Relaxed crystal structures

K2TaNbTe4 (P-6m2), relaxed in r2SCAN+rVV10:
{"group": "P-6m2", "cell": {"a": 3.832, "c": 17.413}, "sites": [["Nb", "1a", 0, 0, 0], ["Ta", "1b", 0, 0, 0.5], ["K", "2g", 0, 0, 0.2503], ["Te", "2h", "1/3", "2/3", 0.1004], ["Te", "2i", "2/3", "1/3", 0.4002]]}

RbKNb2Te4 (P-3m1), relaxed in r2SCAN+rVV10:
{"group": "P-3m1", "cell": {"a": 3.853, "c": 17.726}, "sites": [["K", "1a", 0, 0, 0], ["Rb", "1b", 0, 0, 0.5], ["Nb", "2c", 0, 0, 0.2452], ["Te", "2d", "1/3", "2/3", 0.1469], ["Te", "2d", "1/3", "2/3", 0.3434]]}

KNaNb2Te4 (Pnnm), relaxed in r2SCAN+rVV10:
{"group": "Pnnm", "cell": {"a": 6.631, "b": 16.835, "c": 3.816}, "sites": [["K", "2a", 0, 0, 0], ["Na", "2c", 0, 0.5, 0], ["Nb", "4g", -0.0023, 0.2485, 0], ["Te", "4g", 0.3367, 0.1455, 0], ["Te", "4g", 0.325, 0.3536, 0]]}

KNaNb2Te4 (P21/m), relaxed in r2SCAN+rVV10:
{"group": "P2_1/m", "cell": {"a": 6.742, "b": 3.829, "c": 17.118, "beta": 105.82}, "sites": [["K", "2e", 0.2134, 0.25, 0.9909], ["Na", "2e", 0.2062, 0.25, 0.4938], ["Nb", "2e", 0.3233, 0.75, 0.2658], ["Nb", "2e", 0.6837, 0.25, 0.2568], ["Te", "2e", 0.5059, 0.75, 0.14], ["Te", "2e", 0.0242, 0.25, 0.174], ["Te", "2e", 0.5009, 0.25, 0.3832], ["Te", "2e", 0.9838, 0.75, 0.3492]]}
